Relaxed structures: amorphous Si68Ca20B12 oxynitride with 8% N

A learned potential made each cell by melting and quenching, and DFT then relaxed it at 0 K.

A cell of the glass, with its volume free (B5Ca7N5O57Si25), relaxed in r2SCAN+rVV10:
99
Lattice="11.1284 0 0 0 11.1284 0 0 0 11.1284" pbc="T T T"
O 5.929 7.188 0.027
O 9.407 0.836 0.103
O 8.559 8.598 0.118
O 10.936 7.374 0.462
B 1.63 0.982 0.69
Si 8.539 3.944 0.801
O 10.652 9.91 0.948
O 7.325 5.044 0.996
Si 9.916 8.44 1.007
O 2.814 0.341 1.077
Si 10.175 0.282 1.429
O 2.531 8.859 1.452
N 0.543 1.131 1.67
O 8.951 3.136 2.056
Si 2.899 10.248 2.206
N 5.357 2.607 2.314
O 9.473 8.185 2.557
O 9.213 0.211 2.719
O 4.414 10.126 2.724
O 5.043 5.531 2.895
O 2.557 2.175 3.143
Si 1.297 1.14 3.218
Si 5.565 4.041 3.256
Ca 7.753 1.824 3.35
O 1.882 10.734 3.406
Si 4.138 2.235 3.515
O 9.058 5.744 3.491
O 6.595 8.885 3.543
O 0.296 6.646 3.633
Si 9.875 7.135 3.732
O 4.1 7.789 3.739
Si 5.069 9.084 3.825
O 7.054 4.081 3.909
O 2.636 5.666 4.086
Si 4.144 6.229 4.075
Ca 8.417 9.725 4.143
O 0.321 1.619 4.43
O 4.478 3.559 4.429
O 4.434 0.975 4.458
Si 8.47 4.62 4.459
O 9.325 3.219 4.605
Si 1.16 5.762 4.682
O 0.584 4.252 4.853
Si 10.839 2.94 5.138
O 9.498 7.939 5.061
O 6.929 0.402 5.309
Si 5.322 0.204 5.54
O 4.846 5.965 5.51
N 4.795 9.716 5.458
O 8.368 5.293 5.941
O 0.975 6.458 6.139
O 2.698 8.072 6.237
B 1.425 7.706 6.638
O 10.646 2.621 6.713
Si 4.04 8.843 6.708
O 7.237 3.348 6.77
B 7.384 4.65 6.773
O 4.999 0.953 7.006
Si 5.131 6.144 7.083
Ca 9.668 7.328 7.181
Ca 7.333 1.35 7.432
O 6.609 5.603 7.424
O 5.023 7.73 7.389
O 0.599 8.396 7.41
O 3.703 9.898 7.889
O 2.568 1.925 8.133
O 4.093 5.344 8.052
Si 4.145 1.562 8.243
Si 10.232 2.987 8.222
O 9.286 4.279 8.428
O 9.326 1.74 8.779
O 4.946 2.887 8.755
O 9.1 8.813 8.898
O 0.437 3.25 9.08
O 10.56 6.347 9.151
Si 4.234 4.331 9.314
Si 1.901 2.654 9.495
Si 3.746 10.133 9.477
O 4.249 0.565 9.565
Si 9.38 5.402 9.626
Ca 0.235 8.56 9.581
O 7.074 0.832 9.697
O 6.824 8.874 9.694
O 7.879 6.003 9.795
B 8.205 8.755 9.901
N 2.84 3.883 10.11
O 2.259 9.73 10.084
Si 8.431 1.502 10.169
O 5.468 4.761 10.321
O 2.403 7.113 10.499
B 5.808 8.38 10.46
N 4.523 9.027 10.513
O 1.544 1.475 10.559
O 7.865 2.924 10.794
Si 6.633 5.784 10.846
Ca 0.988 5.552 10.89
Ca 5.536 2.127 11.049
O 9.762 4.666 11.062
Si 2.946 8.474 11.051

A cell of the glass, with its volume free (B5Ca8N5O60Si26), relaxed in r2SCAN+rVV10:
104
Lattice="11.3163 0 0 0 11.3163 0 0 0 11.3163" pbc="T T T"
O 0.663 7.198 0.037
Ca 3.493 3.339 0.137
Si 9.387 9.359 0.122
O 4.896 1.448 0.341
Si 6.748 5.771 0.314
Si 9.429 0.998 0.433
O 8.435 2.345 0.456
Si 0.339 2.653 0.494
O 10.573 3.904 0.529
O 8.236 5.081 0.62
Si 6.632 8.715 0.706
O 2.748 5.709 0.791
O 5.652 4.707 0.955
O 10.068 8.231 1.028
O 9.13 10.784 0.975
O 10.819 1.4 1.148
B 11.062 7.222 1.071
O 1.609 3.035 1.334
N 6.746 7.124 1.409
Ca 6.269 2.35 1.727
O 6.628 9.917 1.704
O 10.991 6.353 2.09
B 4.877 4.654 2.177
O 4.315 3.482 2.379
Ca 1.394 4.94 2.391
Ca 8.78 6.229 2.831
Si 5.887 7.122 2.896
O 4.848 8.393 2.938
O 7.849 4.093 3.02
N 4.787 5.818 3.047
O 7.859 1.422 3.074
Ca 7.977 10.537 3.28
O 9.336 8.571 3.83
Si 8.21 2.795 3.858
Si 4.734 9.6 3.993
O 6.958 7.057 4.065
O 0.871 8.321 4.118
O 9.814 2.832 4.256
O 2.579 4.833 4.396
Si 3.822 5.911 4.409
N 3.194 10.008 4.362
O 6.122 9.972 4.628
Si 10.662 8.537 4.716
O 3.255 7.332 4.863
Si 2.293 8.693 4.871
B 10.672 2.347 5.163
O 7.34 2.787 5.25
O 10.795 10.035 5.413
O 10.753 1.024 5.548
O 3.301 2.415 5.454
B 10.071 11.155 5.577
O 0.286 3.203 5.697
Si 3.1 3.918 5.712
O 8.656 11.108 5.674
O 4.479 5.063 5.77
O 10.434 7.34 5.842
Ca 7.422 8.329 5.754
Ca 2.619 0.418 6.031
O 1.823 9.011 6.43
Si 7.439 3.033 6.82
O 4.425 11.18 6.94
O 6.332 6.666 7.017
O 8.774 3.908 7.114
N 2.218 4.367 7.107
Si 8.118 0.05 7.236
Si 0.88 3.331 7.209
Si 5.472 5.357 7.209
O 6.18 3.904 7.371
B 1.435 8.062 7.36
O 7.599 1.556 7.509
O 2.309 7.043 7.539
Si 10.11 7.522 7.462
O 8.78 8.376 7.605
O 6.911 10.316 7.591
O 1.312 1.855 7.711
O 9.567 11.079 7.928
O 0.223 8.128 8.003
Si 5.318 10.644 8.085
O 11.125 3.934 8.214
Si 2.671 5.614 8.19
O 9.786 6.112 8.217
Si 9.639 4.517 8.332
O 4.29 5.5 8.315
O 4.76 9.16 8.671
Ca 6.949 7.847 8.94
O 0.686 11.287 9.196
Si 1.538 1.395 9.304
Si 10.418 11.03 9.302
O 5.521 0.236 9.41
O 8.985 3.993 9.707
O 1.999 5.525 9.656
N 3.083 1.564 9.765
O 6.609 6.056 10.101
O 10.229 9.639 10.104
O 9.629 0.843 10.159
O 0.614 2.365 10.248
Si 4.103 9.008 10.198
O 2.988 7.854 10.335
Si 4.274 0.624 10.435
O 3.621 10.43 10.765
Si 2.125 6.588 10.935
O 5.424 8.528 10.98
O 7.923 8.823 10.963
Si 9.049 3.84 11.308

A cell of the glass, with its volume free (B3Ca8N5O57Si26), relaxed in r2SCAN+rVV10:
99
Lattice="10.9907 0 0 0 10.9907 0 0 0 10.9907" pbc="T T T"
O 6.437 1.396 0.059
Si 5.55 8.933 0.08
O 0.2 2.051 0.249
O 2.536 2.86 0.207
O 5.108 3.57 0.238
Ca 8.059 7.454 0.199
O 4.289 9.972 0.151
Si 7.437 0.177 0.447
Si 8.947 4.632 0.41
O 10.48 7.986 0.483
Si 9.629 1.827 0.571
O 7.35 5.167 0.662
O 4.785 5.958 0.944
Si 5.85 4.735 1.078
O 2.137 6.031 1.072
N 2.149 0.332 1.196
O 6.164 8.32 1.43
B 10.114 8.522 1.716
O 9.848 4.628 1.76
Si 3.465 6.206 1.901
O 7.51 0.137 2.087
Ca 1.195 4.193 2.058
O 9.424 1.729 2.183
O 8.907 8.175 2.169
O 10.976 9.419 2.307
O 6.026 4.304 2.645
O 3.779 7.554 2.718
Si 2.312 0.542 2.819
B 8.507 0.883 2.931
O 3.494 4.933 2.99
O 2.998 1.989 3.257
Ca 7.231 9.077 3.339
O 3.261 10.353 3.373
O 0.843 0.589 3.536
Si 10.759 10.36 3.611
O 9.211 10.833 3.723
Si 4.93 4.7 3.773
O 7.825 1.802 3.887
Ca 9.368 3.946 3.883
Si 4.368 7.514 4.247
O 0.632 3.851 4.341
O 5.336 6.148 4.414
Si 3.673 2.218 4.726
O 4.752 3.427 4.736
N 5.125 8.925 4.779
Si 4.01 10.185 4.805
O 0.207 9.512 4.913
O 3.029 7.117 5.055
O 4.345 0.798 5.215
O 8.916 5.665 5.261
O 8.282 8.106 5.376
Si 7.856 1.547 5.47
O 2.551 2.621 5.83
Si 1.262 3.749 5.841
B 8.716 6.79 5.848
O 2.792 9.826 5.849
O 7.123 0.166 5.927
O 9.402 1.652 6.003
Si 1.266 9.331 6.099
O 7.115 2.812 6.242
O 1.796 5.232 6.327
Si 2.362 6.721 6.467
O 1.108 7.797 6.574
Si 8.513 8.683 6.922
N 0.36 3.305 7.157
O 9.619 9.778 7.186
O 8.896 7.101 7.292
O 1.034 10.399 7.32
Si 10.115 2.284 7.369
Si 6.492 10.829 7.427
Ca 5.113 8.22 7.627
O 7.185 9.284 7.644
O 4.945 10.481 7.592
Ca 3.045 0.806 7.67
O 3.367 6.984 7.664
Si 7.406 2.766 7.854
O 8.937 3.221 8.064
Si 10.676 10.47 8.226
Ca 10.492 5.439 8.323
O 10.294 1.024 8.412
N 6.913 1.175 8.386
O 6.521 3.485 9.009
O 3.355 4.566 9.347
O 0.793 7.002 9.343
O 4.38 2.054 9.4
O 10.721 9.524 9.509
Si 6.002 2.003 9.624
N 2.135 0.411 9.723
Ca 3.083 6.636 9.876
O 5.294 7.904 9.855
Si 3.778 3.381 10.248
O 9.345 5.639 10.234
Si 0.517 8.277 10.241
O 6.929 9.85 10.646
O 1.998 8.816 10.747
O 8.962 0.48 10.942
O 8.816 3.073 10.935
Si 2.708 10.297 10.912
Si 1.698 1.446 10.971

A cell of the glass, with its volume free (B5Ca7N5O57Si25), relaxed in r2SCAN+rVV10:
99
Lattice="11.0806 0 0 0 11.0806 0 0 0 11.0806" pbc="T T T"
O 9.919 4.514 0.067
Si 7.844 7.592 0.054
N 7.746 2.901 0.248
O 9.38 7.125 0.325
O 2.661 0.727 0.392
O 9.551 10.745 0.423
O 7.38 9.041 0.498
O 4.874 4.272 0.606
O 0.879 6.006 0.567
Ca 7.393 0.508 0.891
O 6.861 6.542 0.915
Ca 5.278 8.654 0.989
Si 8.956 3.638 1.103
O 5.188 10.885 1.121
O 0.52 9.257 1.274
Si 3.631 11.041 1.433
O 3.134 9.439 1.556
Si 10.273 10.121 1.688
O 9.872 2.627 2.03
Si 1.583 5.786 1.995
Si 4.53 4.368 2.153
O 2.96 4.937 2.195
N 8.649 4.918 2.307
Si 1.753 8.871 2.259
Si 7.243 5.9 2.375
O 2.015 7.277 2.403
O 9.336 9.143 2.605
O 10.691 0.24 2.743
O 0.494 4.853 2.834
O 3.347 0.56 2.915
O 4.331 2.974 2.935
N 5.762 5.241 2.971
Si 9.609 1.436 3.133
N 7.999 1.052 3.228
Si 10.015 5.209 3.313
O 7.664 7.226 3.264
O 10.228 6.819 3.543
Si 9.054 7.963 3.626
O 1.487 9.413 3.722
Si 4.231 1.604 3.847
O 5.68 0.994 4.12
B 7.067 0.786 4.253
Ca 2.19 3.866 4.446
O 10.452 1.901 4.517
Ca 1.42 0.304 4.724
O 9.767 4.447 4.701
Si 5.666 5.103 4.72
O 1.924 6.096 4.914
O 3.147 1.894 4.994
O 4.025 5.133 5.02
O 9.264 8.476 5.149
B 3.205 6.27 5.181
O 6.124 6.576 5.237
Ca 0.853 8.031 5.321
O 6.402 3.935 5.439
O 7.42 0.189 5.483
Si 10.171 3.127 5.55
O 3.73 7.489 5.594
O 5.874 9.141 5.716
Si 5.294 7.677 6.046
O 0.616 3.453 6.122
O 1.34 9.967 6.443
Si 6.863 10.185 6.514
O 9.157 2.922 6.732
Si 8.898 8.024 6.712
O 8.386 6.568 6.879
O 0.427 5.862 7.142
Ca 7.582 4.552 7.204
O 8.039 9.31 7.231
O 10.344 8.227 7.499
Si 0.657 4.285 7.566
O 5.501 7.262 7.6
O 3.67 9.598 7.626
O 6.046 10.753 7.796
Si 2.027 9.63 7.861
O 2.176 4.231 8.107
Si 0.306 7.136 8.136
O 1.668 7.995 8.152
B 9.578 2.649 8.312
O 9.887 1.362 8.522
O 10.639 3.69 8.524
Si 4.78 10.198 8.627
O 8.341 3.189 8.895
B 2.864 3.363 8.919
Si 5.753 7.429 9.159
N 1.625 10.581 9.177
O 2.333 2.179 9.296
O 4.105 3.783 9.292
Ca 10.346 10.648 9.359
O 4.222 0.342 9.487
O 10.841 6.519 9.482
O 6.582 4.349 9.623
O 7.318 7.311 9.593
O 5.195 8.913 9.632
Si 2.627 0.657 9.823
B 7.609 3.405 10.012
O 4.879 6.308 9.97
Si 5.104 4.681 10.155
Si 10.49 5.995 10.945

A cell of the glass, with its volume free (B5Ca7N5O57Si25), relaxed in r2SCAN+rVV10:
99
Lattice="10.9871 0 0 0 10.9871 0 0 0 10.9871" pbc="T T T"
O 2.002 7.993 0.06
B 5.656 5.367 0.346
O 10.172 8.628 0.334
O 7.074 8.349 0.604
O 7.328 10.912 1.036
Ca 4.503 2.312 1.218
O 0.537 4.759 1.417
Si 1.962 7.594 1.638
Ca 0.975 1.62 1.731
O 5.879 5.546 1.675
Si 7.381 9.448 1.707
O 2.729 6.187 1.836
Si 10.327 8.773 1.899
O 2.716 3.449 2.048
O 0.397 7.523 2.17
Si 1.97 4.808 2.303
O 8.814 8.989 2.404
O 0.223 10.056 2.448
O 2.607 8.822 2.474
O 6.332 9.451 2.945
O 5.972 3.385 3.053
Si 6.127 4.978 3.167
Si 1.567 9.737 3.349
O 2.246 0.228 3.404
N 4.817 1.31 3.468
B 5.982 2.064 3.645
Ca 10.006 4.868 3.599
O 0.128 2.657 3.807
O 1.377 5.227 3.762
O 7.659 5.47 3.754
O 7.212 1.687 4.12
Si 3.43 1.044 4.291
N 5.404 6.003 4.334
Si 6.933 9.525 4.44
O 10.102 6.863 4.452
O 8.21 10.529 4.557
O 1.138 8.932 4.682
O 2.623 2.367 4.769
O 7.425 8.043 4.837
Si 6.952 6.521 4.891
B 7.861 0.848 5.029
Si 1.044 2.577 5.135
B 4.307 6.257 5.254
O 3.367 5.231 5.434
Si 1.767 5.329 5.36
Si 0.015 7.758 5.395
O 3.555 0.014 5.606
O 5.944 10.025 5.61
O 0.982 4.037 5.946
O 1.253 6.744 5.969
O 4.28 7.345 6.038
O 0.729 1.405 6.212
O 7.042 3.59 6.255
N 8.095 1.095 6.376
O 7.082 6.166 6.467
Si 4.943 10.969 6.465
O 10.38 8.604 6.562
O 5.452 1.489 6.726
Ca 2.549 8.794 6.696
Si 6.96 2.11 6.999
Ca 8.808 10.004 7.062
Si 7.262 4.791 7.299
Si 0.985 0.871 7.72
O 4.63 10.199 7.851
O 1.701 10.446 7.915
O 8.721 4.881 8.007
Ca 4.867 6.707 8.163
O 10.44 0.768 8.306
O 6.12 4.726 8.474
O 7.049 2.495 8.584
O 2.802 7.534 8.618
O 1.824 1.95 8.651
N 6.335 8.382 8.845
O 0.193 7.463 9.226
O 9.501 9.63 9.249
Si 5.563 9.822 9.214
O 6.787 10.94 9.338
Si 8.834 5.3 9.579
Si 1.713 7.098 9.675
Si 10.136 0.14 9.778
Si 6.524 3.509 9.8
N 8.558 6.978 9.832
Si 9.837 8.13 9.84
B 1.939 2.102 10.011
O 10.277 4.893 10.108
O 1.791 5.519 10.121
Ca 2.528 10.257 10.068
Si 6.947 7.601 10.168
O 8.933 1.036 10.396
O 7.798 4.371 10.42
O 5.833 6.411 10.472
O 4.615 9.951 10.473
Si 7.354 0.764 10.62
O 1.015 2.979 10.631
O 0.407 0.132 10.75
O 2.805 1.486 10.839
O 5.249 4.151 10.791
Si 0.67 4.537 10.77
O 6.5 2.131 10.89

A cell of the glass, with its volume free (B5Ca8N5O60Si26), relaxed in r2SCAN+rVV10:
104
Lattice="11.3818 0 0 0 11.3818 0 0 0 11.3818" pbc="T T T"
O 2.726 6.636 0.146
Si 9.306 4.849 0.339
O 5.219 3.124 0.351
Si 7.811 9.236 0.449
O 7.797 5.276 0.624
O 4.927 5.982 0.604
O 9.324 8.636 0.685
O 0.525 8.047 0.845
Si 2.153 8.056 0.773
B 3.608 5.877 0.913
Si 10.41 7.463 0.886
O 6.66 8.244 0.943
B 5.995 2.466 1.084
O 7.782 10.706 1.081
O 1.962 2.614 1.232
O 10.024 1.548 1.33
O 10.075 4.362 1.743
N 6.907 1.89 1.845
O 3.104 5.21 1.989
Si 7.168 0.269 2.248
Ca 6.515 6.396 2.168
O 2.836 8.011 2.275
O 10.204 6.909 2.438
O 3.585 1.054 2.482
Si 2.234 1.954 2.711
O 5.759 10.956 2.695
Ca 8.853 2.58 3.044
Si 10.03 5.404 2.967
Ca 10.618 11.334 3.025
O 0.991 1.173 3.268
O 8.313 0.333 3.384
Si 4.45 0.118 3.473
Si 3.344 4.695 3.486
O 8.462 5.163 3.493
O 2.761 3.217 3.641
O 5.058 4.796 3.663
Si 3.446 8.505 3.673
O 4.964 7.852 3.882
N 3.507 10.187 3.98
O 10.947 4.889 4.163
O 7.334 7.203 4.423
O 2.723 5.664 4.604
O 4.956 1.079 4.714
B 5.586 4.37 4.853
Si 7.97 5.804 4.927
N 2.398 8.241 5.03
Si 6.137 8.21 5.021
O 9.202 2.249 5.224
O 6.605 9.673 5.248
O 10.254 10.636 5.19
O 6.763 4.818 5.408
Si 2.695 9.892 5.469
Ca 8.08 11.326 5.553
O 4.805 3.604 5.662
Si 10.78 5.248 5.77
Si 2.13 6.706 5.774
O 1.489 10.862 5.804
O 9.245 5.901 5.893
Si 4.603 1.984 6.006
O 0.528 6.351 6.026
Si 11.313 11.06 6.318
O 5.736 7.39 6.429
Si 10.071 2.4 6.575
O 3.86 10.01 6.599
O 3.227 1.824 6.716
O 10.798 3.912 6.652
N 11.178 1.216 6.952
O 5.866 1.748 7.05
O 2.892 6.503 7.136
Ca 4.584 5.306 7.411
O 0.004 10.005 7.6
O 8.939 2.364 7.823
O 7.538 8.597 7.875
Si 6.142 7.774 7.974
Ca 1.733 1.378 8.13
Si 4.232 10.074 8.137
O 8.341 11.112 8.148
O 5.488 11.019 8.48
Si 5.666 1.236 8.58
O 4.872 8.645 8.619
Si 8.5 1.233 8.867
O 6.104 6.471 8.896
Si 8.337 9.612 8.858
B 11.075 9.764 8.884
O 2.887 10.555 8.893
O 4.505 4.063 9.172
O 9.852 9.19 9.183
O 7.001 1.639 9.395
O 4.348 1.705 9.372
B 3.853 2.981 9.58
O 0.538 10.055 9.925
O 2.537 2.989 10.027
O 9.422 0.989 10.153
O 7.507 9.5 10.239
Si 2.092 10.379 10.343
Ca 6.195 4.738 10.474
O 0.218 2.263 10.611
O 9.368 3.5 10.838
O 2.089 0.532 10.899
Ca 4.888 8.027 10.875
Si 1.732 2.094 11.136
Si 10.097 2.039 11.207
O 10.176 6.18 11.279
N 2.85 9.264 11.273
